Relaxed structures from a DFT study of interstitial H in amorphous InGaZnO4

They can include metastable forms and reference structures, such as a clean host or a free molecule. Learned potentials proposed many of the starting structures, and made any amorphous part.

A periodic cell (Ga24HIn24O96Zn24, charge +1), relaxed in r2SCAN:
169
Lattice="12.9211 0 0 0 12.9211 0 0 0 12.9211" pbc="T T T"
O 8.522 8.647 0.018
O 3.714 12.232 0.035
Zn 12.026 5.173 0.122
Ga 8.975 6.833 0.137
O 9.027 11.498 0.242
O 8.368 3.695 0.256
O 2.99 6.674 0.359
In 3.752 4.622 0.455
Ga 9.956 0.095 0.569
O 5.928 7.76 0.883
O 11.574 9.766 0.897
O 1.362 11.152 0.927
Ga 4.058 8.175 0.989
O 5.871 4.766 1.107
O 6.476 1.521 1.16
In 6.975 9.669 1.151
O 3.519 2.381 1.339
O 0.543 2.465 1.442
O 9.591 1.644 1.492
In 12.18 7.88 1.45
Ga 12.561 11.152 1.509
O 11.498 12.695 1.525
Ga 7.94 2.516 1.65
O 0.076 5.932 1.578
O 8.354 6.318 1.798
Ga 6.519 6.273 1.946
O 4.416 9.82 1.895
In 11.477 2.59 2.034
In 3.117 11.481 1.997
Zn 1.802 6.631 2.196
Ga 2.02 3.069 2.285
O 2.782 4.763 2.311
Zn 4.962 1.434 2.401
O 0.983 8.49 2.598
O 3.806 7.329 2.725
O 11.014 4.429 2.85
O 7.186 10.739 2.802
H 8.893 10.825 2.931
Zn 9.685 5.767 3.105
O 10.808 7.509 3.106
O 3.816 0.055 3.177
O 8.109 3.15 3.341
O 9.801 10.61 3.254
O 12.554 11.017 3.365
Zn 12.533 5.289 3.646
In 10.993 12.451 3.738
O 4.942 2.798 3.75
O 6.277 6.038 3.798
O 11.472 1.675 3.935
Zn 3.49 5.822 3.947
Ga 9.983 8.875 3.95
In 3.84 9.063 3.873
O 8.983 0.344 4.037
Ga 0.746 9.716 3.953
O 2.43 10.612 3.971
O 1.838 2.755 4.081
O 1.283 6.058 4.231
O 8.118 8.349 4.173
In 6.512 3.974 4.32
Zn 9.54 2.22 4.358
Ga 7.073 9.85 4.362
Ga 3.5 2.963 4.881
O 8.852 5.564 4.92
Ga 7.534 6.82 5.019
In 2.927 12.667 5.038
O 5.423 9.574 5.123
O 0.937 0.217 5.166
In 0.129 2.325 5.293
Ga 7.806 12.758 5.27
O 3.886 4.693 5.423
O 3.255 7.729 5.401
O 6.047 0.174 5.515
O 12.099 4.333 5.491
Ga 1.475 7.265 5.571
O 0.417 8.768 5.564
O 10.421 9.346 5.639
O 7.711 10.888 5.756
O 11.2 12.258 5.8
O 3.591 1.561 6.063
O 9.565 2.802 6.195
O 6.435 3.549 6.309
In 10.168 4.794 6.435
O 6.629 7.012 6.626
In 9.736 11.086 6.605
Ga 12.818 12.576 6.591
Zn 4.703 7.996 6.654
In 5.539 11.233 6.663
O 3.483 11.574 6.721
In 5.725 1.682 6.979
O 1.629 3.546 7
In 11.772 8.608 7.045
O 8.624 12.914 6.988
Zn 0.123 4.837 7.119
O 10.669 6.822 7.125
O 12.803 1.419 7.201
O 1.274 6.438 7.25
In 3.061 5.066 7.294
Zn 6.698 5.13 7.383
Ga 9.08 1.703 7.533
O 0.336 11.131 7.612
Zn 2.378 1.915 7.704
O 5.453 9.512 7.913
O 8.646 5.172 8.041
O 4.111 6.705 7.967
Zn 2.185 10.935 8.009
O 10.676 10.164 8.185
O 5.807 12.608 8.243
O 11.6 4.261 8.31
Zn 6.707 8.118 8.366
O 7.5 2.015 8.504
O 4.377 2.068 8.503
Ga 9.412 6.817 8.492
Zn 12.032 2.345 8.668
Zn 1.643 7.696 8.801
O 2.754 9.249 8.775
O 10.271 1.534 8.894
O 2.151 0.441 8.955
O 8.447 8.312 8.972
O 12.724 8.429 9.033
O 6.083 4.869 9.175
Zn 7.375 0.14 9.266
O 3.165 4.382 9.328
In 4.18 0.159 9.483
Zn 7.905 3.795 9.524
Ga 4.401 9.497 9.494
In 12.351 10.547 9.523
Zn 9.395 9.854 9.619
O 8.913 11.844 9.911
Ga 11.05 4.806 9.983
In 4.444 6.202 9.954
O 10.364 6.516 10.017
In 4.92 3.303 10.08
O 11.949 12.587 10.051
Ga 10.243 0.254 10.176
Ga 0.782 0.351 10.239
O 0.316 2.427 10.224
O 5.481 8.076 10.187
O 1.211 11.273 10.336
O 2.3 6.662 10.397
O 4.128 11.121 10.363
In 1.443 4.346 10.465
O 9.635 3.794 10.552
O 10.84 9.604 10.916
O 12.554 5.281 11.016
In 11.796 7.662 10.951
O 6.586 12.828 11.128
O 4.418 1.512 11.184
O 6.791 3.11 11.177
O 4.873 4.934 11.611
Zn 7.915 11.53 11.632
Zn 6.733 8.044 11.72
O 9.863 1.04 11.828
O 7.613 6.244 11.907
Zn 5.226 11.578 11.945
O 1.126 0.623 12.039
Ga 2.067 7.586 11.963
In 2.285 10.883 11.975
O 6.504 10.149 12.115
Zn 6.281 1.489 12.169
Ga 9.717 2.92 12.155
O 2.188 3.546 12.224
Ga 6.795 4.614 12.34
O 0.37 8.072 12.294
O 3.229 9.032 12.312
Zn 0.237 2.4 12.355
In 2.931 1.378 12.593
Zn 10.057 9.868 12.721
O 11.41 3.304 12.856
O 10.797 6.793 12.851

A periodic cell (Ga24HIn24O96Zn24, charge +1), relaxed in HSE06:
169
Lattice="12.9211 0 0 0 12.9211 0 0 0 12.9211" pbc="T T T"
O 8.531 8.652 0.02
O 3.704 12.22 0.033
Zn 12.036 5.196 0.1
Ga 8.971 6.84 0.131
O 8.355 3.676 0.249
O 9.058 11.513 0.218
In 3.738 4.634 0.446
O 2.996 6.681 0.372
Ga 9.976 0.106 0.564
O 5.923 7.765 0.916
O 11.593 9.761 0.884
O 1.364 11.168 0.948
Ga 4.052 8.178 1.022
O 5.854 4.778 1.09
In 6.995 9.646 1.147
O 6.475 1.523 1.163
O 3.495 2.359 1.339
O 9.601 1.648 1.491
O 0.52 2.487 1.458
In 12.159 7.879 1.455
Ga 12.563 11.145 1.52
O 11.495 12.68 1.533
Ga 7.944 2.505 1.649
O 0.054 5.943 1.587
O 8.355 6.31 1.785
Ga 6.527 6.261 1.943
O 4.399 9.818 1.921
In 11.465 2.619 2.043
In 3.119 11.473 2.002
Zn 1.781 6.65 2.188
Ga 2.014 3.061 2.283
O 2.764 4.756 2.291
Zn 4.953 1.444 2.401
O 0.943 8.492 2.601
O 3.772 7.343 2.755
O 7.21 10.717 2.781
O 11.007 4.431 2.877
H 8.902 10.815 2.934
Zn 9.682 5.777 3.109
O 10.794 7.521 3.1
O 3.825 0.038 3.173
O 8.091 3.136 3.342
O 9.8 10.606 3.274
O 12.548 11.018 3.369
O 4.92 2.814 3.749
Zn 12.532 5.3 3.656
In 10.995 12.458 3.727
O 6.304 6.011 3.792
O 11.475 1.678 3.926
Zn 3.436 5.799 3.933
In 3.839 9.077 3.894
O 8.997 0.345 4.046
Ga 9.97 8.871 3.958
Ga 0.738 9.716 3.953
O 2.417 10.605 3.964
O 1.831 2.762 4.084
O 1.286 6.081 4.239
O 8.109 8.348 4.178
In 6.502 3.956 4.317
Zn 9.542 2.224 4.364
Ga 7.081 9.858 4.353
Ga 3.489 2.972 4.892
O 8.874 5.584 4.935
Ga 7.537 6.814 5.018
In 2.932 12.696 5.016
O 5.433 9.604 5.105
O 0.958 0.236 5.179
In 0.119 2.325 5.282
Ga 7.829 12.76 5.282
O 3.847 4.702 5.429
O 3.239 7.791 5.435
O 6.082 0.192 5.548
O 12.097 4.329 5.495
Ga 1.48 7.279 5.584
O 0.407 8.773 5.575
O 10.401 9.318 5.652
O 7.725 10.894 5.745
O 11.227 12.221 5.773
O 3.601 1.567 6.064
O 9.548 2.807 6.202
O 6.409 3.559 6.301
In 10.166 4.789 6.441
O 6.635 7.015 6.621
In 9.759 11.078 6.583
O 3.511 11.563 6.643
Ga 12.821 12.589 6.583
Zn 4.7 7.98 6.67
In 5.559 11.24 6.651
In 5.735 1.692 6.991
O 1.632 3.542 7.023
In 11.759 8.593 7.045
O 8.668 12.901 6.981
Zn 0.121 4.829 7.119
O 10.682 6.809 7.136
O 12.747 1.428 7.167
O 1.278 6.434 7.249
In 3.047 5.061 7.305
Zn 6.692 5.132 7.39
Ga 9.091 1.692 7.536
O 0.37 11.16 7.611
Zn 2.41 1.927 7.723
Zn 2.206 10.804 7.805
O 5.463 9.516 7.897
O 8.648 5.177 8.043
O 4.141 6.658 7.962
O 10.704 10.18 8.166
O 11.599 4.258 8.314
Zn 6.734 8.141 8.346
O 5.786 12.59 8.252
O 7.502 1.996 8.489
O 4.399 2.061 8.513
Ga 9.425 6.809 8.498
Zn 12.03 2.336 8.669
O 2.775 9.223 8.717
Zn 1.634 7.684 8.818
O 10.257 1.547 8.913
O 2.157 0.486 9.001
O 8.471 8.315 8.959
O 12.728 8.445 9.022
O 6.08 4.85 9.181
Zn 7.355 0.129 9.273
O 3.149 4.374 9.339
In 4.165 0.15 9.488
Zn 7.904 3.785 9.528
Ga 4.404 9.499 9.471
In 12.379 10.559 9.502
Zn 9.423 9.869 9.597
In 4.448 6.197 9.95
O 8.912 11.852 9.92
Ga 11.064 4.806 9.985
O 10.396 6.52 10.01
O 11.951 12.594 10.01
In 4.909 3.303 10.087
Ga 10.248 0.253 10.176
O 0.301 2.427 10.235
O 5.472 8.078 10.172
Ga 0.784 0.334 10.261
O 4.124 11.107 10.349
O 2.338 6.692 10.399
O 1.175 11.277 10.414
In 1.438 4.292 10.47
O 9.638 3.813 10.562
In 11.794 7.687 10.947
O 10.857 9.613 10.901
O 12.575 5.26 11.007
O 6.574 12.824 11.139
O 4.407 1.508 11.181
O 6.772 3.114 11.179
O 4.859 4.935 11.604
Zn 7.909 11.543 11.644
Zn 6.715 8.047 11.716
O 9.893 1.051 11.828
O 7.597 6.251 11.918
Zn 5.214 11.555 11.932
Ga 2.077 7.584 11.971
In 2.277 10.874 12.007
O 1.122 0.645 12.053
O 6.508 10.143 12.131
Zn 6.271 1.491 12.171
Ga 9.722 2.929 12.155
O 2.197 3.544 12.231
Ga 6.785 4.614 12.338
O 0.37 8.03 12.285
O 3.212 9.037 12.349
Zn 0.219 2.393 12.375
In 2.931 1.372 12.588
Zn 10.074 9.876 12.712
O 10.789 6.803 12.838
O 11.402 3.322 12.869

A periodic cell (Ga24HIn24O96Zn24, charge +1), relaxed in r2SCAN:
169
Lattice="12.9211 0 0 0 12.9211 0 0 0 12.9211" pbc="T T T"
O 10.718 6.885 0.006
Zn 11.901 5.252 0.137
O 3.52 12.383 0.07
Ga 8.909 6.906 0.208
O 8.302 3.616 0.289
O 9.052 11.443 0.299
In 3.727 4.734 0.47
O 2.821 6.772 0.478
O 5.888 7.883 0.469
Ga 10.001 0.065 0.633
Ga 4.08 8.191 0.791
O 1.218 11.208 0.847
O 6.441 1.462 1.144
O 5.834 4.905 1.117
O 11.361 9.718 1.076
O 3.476 2.503 1.302
O 0.534 2.64 1.416
In 7.714 9.879 1.415
O 9.623 1.627 1.492
In 12.136 7.856 1.504
Ga 12.486 11.054 1.54
O 12.901 5.904 1.603
O 11.493 12.632 1.623
Ga 7.931 2.408 1.661
O 3.752 9.756 1.67
O 8.136 6.623 1.885
In 11.474 2.713 2.049
Ga 6.231 6.537 1.973
In 2.882 11.584 2.033
Ga 2.01 3.211 2.304
Zn 1.69 6.535 2.333
Zn 4.884 1.51 2.357
O 2.866 4.883 2.4
O 4.536 7.302 2.552
O 0.949 8.464 2.625
O 10.768 4.448 2.867
O 6.239 9.893 2.865
O 3.755 0.12 3.137
Zn 9.403 5.737 3.111
O 8.925 10.019 3.106
O 10.791 7.313 3.214
O 8.103 2.929 3.373
O 12.567 10.964 3.401
O 4.978 2.822 3.748
Zn 12.21 5.461 3.68
In 4.236 9.19 3.654
O 11.565 1.771 3.941
O 6.21 5.925 3.908
Zn 3.978 5.957 3.922
In 11.279 12.587 3.852
Ga 9.897 8.701 3.976
Ga 0.863 9.708 3.988
O 2.529 10.619 4.013
O 9.156 0.203 4.072
O 1.888 2.747 4.062
O 1.034 6.059 4.198
Zn 9.601 2.154 4.368
In 6.627 3.896 4.365
Ga 7.263 9.706 4.358
O 8.215 8.168 4.735
Ga 3.539 3.015 4.871
O 8.646 5.31 4.958
In 2.934 12.718 5.019
O 0.912 0.231 5.139
O 3.338 7.653 5.05
Ga 7.403 6.651 5.197
In 0.213 2.439 5.331
O 5.493 9.432 5.344
Ga 7.869 12.739 5.267
O 3.877 4.738 5.426
Ga 1.553 7.245 5.432
O 10.673 9.51 5.413
O 6.104 0.149 5.496
O 12.013 4.337 5.465
O 0.581 8.813 5.63
O 7.767 10.878 5.709
O 11.25 12.385 5.914
O 3.572 1.597 6.065
O 9.556 2.716 6.201
O 6.403 3.453 6.343
In 10.106 4.725 6.459
Zn 4.684 7.974 6.532
In 9.798 11.076 6.53
In 5.612 11.189 6.658
O 3.555 11.642 6.683
Ga 12.898 12.634 6.66
O 6.478 6.884 6.777
O 1.581 3.586 6.926
In 11.771 8.522 6.933
In 5.668 1.62 6.987
O 10.51 6.846 7.021
O 8.623 12.861 7.024
Zn 0.065 4.918 7.056
O 1.26 6.466 7.141
O 0.047 1.466 7.265
In 3.022 5.103 7.255
Zn 6.66 4.993 7.438
Ga 9.075 1.652 7.561
O 0.446 11.179 7.641
Zn 2.323 1.97 7.731
Zn 2.271 10.727 7.698
O 3.856 6.903 7.944
O 8.588 5.101 8.082
O 5.528 9.642 8.083
O 10.692 10.086 8.095
O 11.524 4.309 8.206
O 5.773 12.641 8.241
Zn 6.691 8.138 8.348
O 4.329 2.083 8.523
Ga 9.409 6.73 8.533
O 7.53 2 8.561
Zn 12.035 2.388 8.62
Zn 1.746 7.71 8.683
O 10.319 1.487 8.881
O 12.765 8.371 8.929
O 2.769 9.33 8.86
O 8.436 8.232 9.017
O 2.095 0.567 9.107
O 5.933 4.94 9.174
Zn 7.362 0.119 9.254
O 3.105 4.433 9.275
In 12.402 10.439 9.434
In 4.126 0.174 9.482
Zn 9.393 9.813 9.531
Zn 7.981 3.754 9.568
Ga 4.423 9.571 9.6
In 4.389 6.274 9.896
O 8.913 11.8 9.941
Ga 11.243 4.644 10.046
O 10.443 6.38 9.97
O 11.944 12.495 9.952
In 4.845 3.362 10.088
Ga 10.266 0.216 10.168
O 5.514 8.091 10.191
Ga 0.787 0.05 10.304
O 12.751 3.148 10.285
O 2.24 6.687 10.403
In 1.43 4.603 10.494
O 1.139 11.155 10.527
O 4.191 11.2 10.51
O 9.697 3.73 10.573
O 10.878 9.564 10.811
In 11.813 7.607 10.898
O 6.641 -0.001 11.154
O 4.399 1.542 11.22
O 6.75 3.202 11.154
O 12.567 5.559 11.161
O 4.813 5.026 11.608
Zn 6.728 7.741 11.65
Zn 7.96 11.672 11.685
O 0.958 0.912 11.897
O 9.902 0.966 11.856
O 7.754 6.118 11.893
Ga 1.957 7.605 11.975
O 3.303 8.926 11.989
In 2.381 10.768 12.047
Zn 5.161 11.991 12.088
Zn 6.266 1.615 12.155
Ga 9.682 2.883 12.179
O 2.169 3.667 12.186
Zn 0.14 2.639 12.279
O 0.306 8.224 12.312
Ga 6.77 4.631 12.409
In 2.803 1.521 12.552
H 5.957 9.768 12.636
Zn 10.156 9.801 12.559
O 8.485 8.715 12.724
O 6.418 10.621 12.715
O 11.316 3.386 12.91

A periodic cell (Ga24HIn24O96Zn24, charge +1), relaxed in HSE06:
169
Lattice="12.9211 0 0 0 12.9211 0 0 0 12.9211" pbc="T T T"
O 10.698 6.898 0.008
Zn 11.88 5.272 0.128
O 3.518 12.371 0.061
Ga 8.89 6.935 0.22
O 8.296 3.596 0.274
O 9.065 11.464 0.307
In 3.717 4.747 0.455
O 2.817 6.779 0.48
O 5.858 7.878 0.456
Ga 10.019 0.08 0.632
Ga 4.067 8.197 0.801
O 1.227 11.216 0.862
O 6.444 1.471 1.143
O 5.816 4.914 1.087
O 11.386 9.724 1.068
O 3.465 2.487 1.298
O 0.531 2.647 1.425
In 7.768 9.952 1.449
O 9.634 1.637 1.493
In 12.118 7.86 1.51
O 12.876 5.918 1.602
Ga 12.496 11.057 1.554
O 11.496 12.629 1.626
Ga 7.937 2.405 1.66
O 3.768 9.755 1.695
O 8.118 6.595 1.88
Ga 6.223 6.532 1.963
In 2.893 11.573 2.034
In 11.482 2.727 2.054
Ga 2.016 3.205 2.3
Zn 1.668 6.529 2.323
Zn 4.881 1.51 2.358
O 2.861 4.88 2.379
O 4.552 7.307 2.561
O 0.922 8.469 2.625
O 10.767 4.44 2.874
O 6.269 9.913 2.863
O 3.758 0.103 3.136
Zn 9.395 5.726 3.115
O 8.953 10.041 3.141
O 10.774 7.316 3.207
O 8.095 2.937 3.368
O 12.565 10.976 3.409
Zn 12.201 5.47 3.684
In 4.247 9.193 3.659
O 4.964 2.823 3.752
In 11.265 12.597 3.836
O 11.571 1.769 3.935
Zn 3.977 5.948 3.919
O 6.211 5.889 3.904
Ga 9.888 8.69 3.99
Ga 0.858 9.711 3.985
O 2.525 10.611 4.002
O 9.157 0.212 4.077
O 1.884 2.757 4.062
O 1.03 6.068 4.194
Zn 9.602 2.164 4.371
In 6.614 3.873 4.369
Ga 7.262 9.709 4.367
O 8.191 8.154 4.699
Ga 3.529 3.016 4.879
O 8.655 5.316 4.975
O 3.334 7.657 5.038
In 2.94 12.722 5.009
O 0.937 0.247 5.153
Ga 7.394 6.638 5.184
In 0.214 2.438 5.326
O 5.493 9.442 5.336
Ga 7.887 12.727 5.28
O 3.858 4.736 5.435
Ga 1.55 7.251 5.425
O 10.655 9.467 5.441
O 6.13 0.147 5.525
O 12.004 4.326 5.465
O 0.571 8.81 5.626
O 7.78 10.871 5.716
O 11.269 12.343 5.879
O 3.584 1.595 6.063
O 9.551 2.715 6.21
O 6.398 3.443 6.34
In 10.104 4.717 6.467
Zn 4.68 7.956 6.514
In 9.817 11.061 6.519
O 3.565 11.626 6.641
Ga 12.895 12.642 6.647
In 5.612 11.196 6.658
O 6.476 6.881 6.763
O 1.582 3.577 6.923
In 11.77 8.507 6.944
In 5.665 1.618 6.991
Zn 0.062 4.91 7.043
O 10.524 6.83 7.035
O 8.662 12.843 7.016
O 1.254 6.465 7.128
O 0.013 1.472 7.243
In 3 5.103 7.254
Zn 6.664 4.987 7.443
Ga 9.091 1.632 7.561
Zn 2.343 1.971 7.731
Zn 2.27 10.738 7.671
O 0.452 11.213 7.656
O 3.836 6.897 7.931
O 8.587 5.094 8.095
O 5.555 9.658 8.077
O 10.703 10.094 8.091
O 11.523 4.313 8.207
O 5.759 12.646 8.246
Zn 6.701 8.141 8.333
O 4.343 2.087 8.53
Ga 9.415 6.719 8.538
O 7.549 1.98 8.558
Zn 12.03 2.396 8.62
Zn 1.749 7.716 8.679
O 2.783 9.336 8.824
O 10.322 1.477 8.889
O 12.766 8.385 8.922
O 8.447 8.227 8.998
O 2.11 0.563 9.107
O 5.886 4.951 9.152
Zn 7.349 0.112 9.267
O 3.075 4.432 9.27
In 12.406 10.445 9.428
In 4.136 0.192 9.502
Zn 9.407 9.808 9.523
Zn 8.009 3.72 9.57
Ga 4.428 9.585 9.567
In 4.364 6.275 9.876
Ga 11.254 4.645 10.045
O 10.457 6.381 9.968
O 8.914 11.805 9.959
O 11.951 12.492 9.966
In 4.832 3.382 10.084
Ga 10.274 0.21 10.175
O 5.483 8.089 10.17
Ga 0.798 0.044 10.296
O 12.762 3.161 10.282
O 2.236 6.694 10.408
In 1.431 4.608 10.511
O 1.133 11.152 10.535
O 4.19 11.201 10.49
O 9.715 3.728 10.582
O 10.886 9.56 10.806
In 11.814 7.608 10.892
O 6.735 3.22 11.142
O 4.392 1.563 11.216
O 12.568 5.562 11.157
O 6.624 12.913 11.17
O 4.786 5.037 11.59
Zn 6.659 7.702 11.644
Zn 7.957 11.679 11.7
O 0.983 0.92 11.88
O 9.919 0.97 11.859
O 7.745 6.132 11.904
Ga 1.951 7.611 11.98
O 3.268 8.946 12.024
Zn 6.259 1.623 12.148
In 2.364 10.781 12.055
Zn 5.159 11.932 12.087
Ga 9.699 2.884 12.187
O 2.169 3.672 12.192
Zn 0.15 2.64 12.281
O 0.294 8.204 12.303
Ga 6.777 4.631 12.405
In 2.813 1.516 12.55
Zn 10.171 9.793 12.562
H 6.012 9.733 12.725
O 6.433 10.608 12.743
O 8.496 8.744 12.788
O 11.324 3.39 12.918

A periodic cell (Ga24HIn24O96Zn24, charge -1), relaxed in r2SCAN:
169
Lattice="12.9211 0 0 0 12.9211 0 0 0 12.9211" pbc="T T T"
Zn 11.928 5.226 0.093
O 3.645 12.326 0.069
Ga 8.932 6.841 0.208
O 9.072 11.513 0.188
O 8.383 3.716 0.259
O 2.927 6.797 0.446
In 3.723 4.72 0.464
Ga 9.988 0.101 0.58
O 6.017 7.891 0.63
Ga 4.181 8.196 0.788
O 1.28 11.261 0.857
O 11.467 9.769 0.958
O 6.465 1.516 1.144
O 5.831 4.857 1.099
O 3.464 2.476 1.32
In 7.419 9.754 1.279
O 0.54 2.591 1.39
In 12.185 7.895 1.426
O 9.602 1.637 1.494
O 0.065 5.96 1.461
Ga 12.523 11.122 1.504
Ga 7.943 2.498 1.596
O 11.493 12.68 1.587
O 3.755 9.712 1.682
O 8.185 6.438 1.887
In 11.484 2.686 2.023
Ga 6.277 6.43 2.022
In 2.979 11.58 2.026
Ga 1.988 3.199 2.297
Zn 1.701 6.551 2.339
Zn 4.903 1.556 2.369
O 2.818 4.876 2.358
O 4.588 7.265 2.586
O 1.012 8.496 2.56
O 10.858 4.501 2.721
O 8.817 9.892 2.909
O 6.141 10.04 2.905
Zn 9.133 5.178 3.044
O 3.815 0.125 3.162
O 8.231 3.229 3.246
O 10.963 7.395 3.156
O 12.575 10.99 3.366
Zn 12.097 5.66 3.624
O 4.939 2.917 3.714
In 4.233 9.172 3.676
Ga 9.876 8.661 3.844
In 11.232 12.584 3.821
O 11.525 1.773 3.924
O 6.248 5.781 3.924
Zn 4.04 5.906 3.869
Ga 0.872 9.713 3.936
O 1.854 2.689 4.046
O 2.538 10.636 3.99
O 9.13 0.152 4.106
O 0.948 6.12 4.165
Ga 7.309 9.735 4.274
Zn 9.498 2.082 4.383
In 6.675 3.663 4.573
O 8.198 8.135 4.623
Ga 3.503 3.013 4.859
O 8.658 5.244 5.021
O 3.326 7.659 5.029
In 2.924 12.711 5.025
O 0.914 0.239 5.143
Ga 7.428 6.61 5.141
H 5.906 12.357 5.212
In 0.164 2.44 5.316
O 3.547 4.788 5.295
O 10.61 9.531 5.305
Ga 7.711 12.835 5.284
O 7.049 1.626 5.43
Ga 1.56 7.229 5.425
O 5.508 9.344 5.373
O 12.048 4.372 5.467
O 0.586 8.819 5.585
O 7.792 10.908 5.628
O 11.244 12.392 5.887
O 3.645 1.592 6.051
O 9.681 2.726 6.191
Zn 4.719 7.86 6.446
In 9.753 11.102 6.447
O 5.882 3.872 6.474
In 10.168 4.747 6.466
In 5.532 11.124 6.621
O 3.488 11.599 6.68
Ga 12.881 12.648 6.651
O 6.592 6.995 6.753
In 11.766 8.616 6.845
O 1.626 3.567 7.003
Zn 0.148 4.918 7.036
O 10.57 6.894 6.969
In 5.734 1.84 7.055
O 8.562 12.834 7.077
O 0.003 1.482 7.245
O 1.353 6.465 7.152
In 3.126 5.061 7.262
Ga 9.056 1.664 7.496
Zn 6.689 5.198 7.537
O 0.421 11.186 7.628
Zn 2.354 1.94 7.754
Zn 2.247 10.763 7.81
O 4.06 6.816 7.918
O 8.652 5.181 8.049
O 10.693 10.137 8.025
O 5.775 12.757 8.047
O 11.595 4.346 8.238
O 5.636 9.835 8.233
Zn 6.668 8.248 8.325
Ga 9.399 6.864 8.42
O 7.531 2.089 8.514
O 4.332 2.12 8.572
Zn 12.047 2.409 8.664
Zn 1.69 7.716 8.709
O 10.296 1.538 8.848
O 2.829 9.262 8.803
O 8.446 8.357 8.898
O 12.747 8.41 8.904
Zn 7.398 0.073 9.093
O 2.169 0.492 9.065
O 3.199 4.483 9.299
O 6.1 4.946 9.317
In 12.366 10.483 9.423
In 4.246 0.197 9.504
Zn 9.408 9.893 9.496
Zn 7.916 3.816 9.573
Ga 4.43 9.571 9.643
Ga 11.092 4.836 9.949
In 4.458 6.294 9.926
O 10.376 6.546 9.917
O 8.94 11.852 9.9
O 11.963 12.56 9.943
Ga 10.27 0.27 10.14
In 4.876 3.379 10.142
O 0.161 2.861 10.239
O 5.536 8.11 10.214
Ga 0.826 0.1 10.272
In 1.45 4.541 10.447
O 2.255 6.679 10.384
O 9.674 3.812 10.526
O 1.138 11.163 10.479
O 4.122 11.222 10.471
O 10.868 9.611 10.801
In 11.811 7.655 10.895
O 12.518 5.481 11.016
O 6.551 12.893 10.988
O 4.4 1.574 11.235
O 6.763 3.167 11.226
O 4.822 5.039 11.622
Zn 7.892 11.617 11.595
Zn 6.79 8.081 11.739
O 9.918 1.049 11.816
O 7.686 6.216 11.891
O 1.031 0.787 11.954
Ga 2.029 7.612 11.958
O 3.34 8.965 11.967
In 2.37 10.805 12.025
Zn 6.261 1.507 12.13
Ga 9.713 2.941 12.125
Zn 5.232 11.678 12.081
Zn 0.199 2.566 12.247
O 2.199 3.665 12.183
O 0.361 8.216 12.247
Ga 6.763 4.69 12.37
O 6.569 10.377 12.36
In 2.849 1.47 12.575
Zn 10.109 9.877 12.581
O 11.37 3.357 12.848
O 8.579 8.653 12.768
O 10.749 6.843 12.855
